Relaxed surfaces of Zn2GaNaSe4 (I-4)

Miller indices refer to the conventional cell with roughly a = 6.0 Å, c = 11.0 Å. A slab's termination, or an adsorbate's site, needn't be the most stable one. Unless it was free, the lattice is the bulk crystal's, which may come from another functional.

A (103) slab (4 Ga, 4 Na, 16 Se and 8 Zn atoms), relaxed in r2SCAN+rVV10 with the first 12 atoms held:
32
Lattice="5.7694 0 0 -2.8847 10.4409 0 0 0 27.3142" pbc="T T F"
Se 1.571 6.168 11.3
Zn 2.885 8.17 11.835
Se 1.525 10.133 12.396
Zn 0 1.754 12.642
Se 4.198 3.64 13.006
Na 0 5.778 13.449
Se -1.525 7.956 13.865
Ga 0 9.803 14.256
Se 1.571 1.386 14.528
Zn 2.885 3.387 15.063
Se 1.525 5.35 15.624
Zn 2.885 7.412 15.87
Se 1.265 7.189 7.387
Se 4.948 0.579 7.742
Ga 2.582 8.796 8.351
Se 4.288 4.455 8.997
Zn -0.192 2.427 9.076
Zn 0.063 6.405 9.302
Na 3.039 0.205 9.774
Se -1.431 8.404 9.918
Se 1.488 2.263 10.753
Ga 2.94 4.222 10.983
Se 1.39 9.343 16.199
Na 0.135 0.981 16.952
Se 4.274 3.224 17.114
Ga 0.05 5.152 17.478
Se -1.413 7.082 17.887
Zn -0.257 9.22 17.891
Zn 2.4 2.646 18.575
Se 1.765 0.486 19.215
Se 1.087 4.472 19.544
Na 3.851 5.211 19.958
